Relaxed point defects in Sc5TaN6 (C2/m)

Each is one defect in a periodic cell, named by the atoms that it adds and removes. Nearby atoms may have rearranged, and its site needn't be the most stable one. Unless it was free, the lattice is the bulk crystal's, which may come from another functional.

One interstitial S atom (N36SSc30Ta6), relaxed in r2SCAN with the lattice free:
73
Lattice="6.4441 4.7749 5.1891 6.447 -4.7831 5.1931 3.676 0.0032 -10.3742" pbc="T T T"
Ta 5.526 -0.035 -7.798
N 3.742 -0.016 -6.579
N 6.427 -1.547 -6.527
N 6.398 1.533 -6.537
Sc 7.35 -3.172 -5.209
Sc 7.355 -0.024 -5.2
N 9.202 3.193 -4.938
N 11.093 -3.219 -3.865
N 8.309 -1.56 -3.877
N 5.452 -0.016 -3.892
N 10.994 -0.047 -3.861
N 8.216 1.337 -3.764
N 11.294 3.242 -3.772
Sc 9.201 3.179 -2.756
Sc 9.195 -3.177 -2.604
Sc 6.424 -1.606 -2.62
Sc 11.972 -1.596 -2.625
Ta 3.69 0.004 -2.634
Ta 9.169 -0.011 -2.61
Sc 6.422 1.575 -2.608
Sc 11.984 1.579 -2.599
N 4.586 -1.547 -1.379
N 1.932 0.011 -1.383
N 4.584 1.535 -1.37
N 10.078 1.535 -1.388
N 7.335 3.234 -1.391
N 7.325 -3.221 -1.347
N 10.088 -1.563 -1.344
N 7.419 -0.032 -1.345
N 12.903 0.012 -1.349
Sc 8.284 1.597 -0.058
Sc 5.532 -3.18 -0.036
Sc 11.022 -3.208 -0.023
Sc 8.285 -1.623 -0.024
Sc 13.627 -1.599 -0.003
Sc 5.539 -0.016 -0.047
Sc 11.011 0.006 -0.02
Sc 5.529 3.174 -0.036
Sc 11.036 3.167 -0.039
N 9.243 -3.246 1.293
N 6.483 -1.551 1.292
N 11.951 -1.555 1.315
N 3.643 -0.027 1.27
N 9.153 -0.009 1.289
N 6.496 1.514 1.265
N 11.967 1.555 1.3
N 9.268 3.221 1.259
N 14.528 0.174 1.429
Sc 7.486 3.178 2.445
Sc 7.374 -3.19 2.537
Ta 7.389 -0.024 2.539
Sc 4.557 1.482 2.453
Sc 4.634 -1.609 2.569
Sc 10.118 -1.603 2.564
Ta 12.897 0.013 2.579
Sc 10.132 1.58 2.554
N 5.515 -3.2 3.83
N 8.265 -1.555 3.806
N 5.596 -0.041 3.823
N 11.099 -0.01 3.831
N 8.286 1.509 3.807
S 5.528 3.178 3.764
Sc 9.246 -3.158 5.144
Sc 6.446 -1.623 5.145
Sc 9.248 -0.025 5.141
Sc 14.719 -0.011 5.137
Sc 6.593 -4.651 5.164
Sc 6.543 1.425 5.186
Sc 9.245 3.159 5.165
N 10.119 -1.564 6.434
N 12.872 0.025 6.433
N 10.147 1.572 6.443
Ta 11.019 0.067 7.642
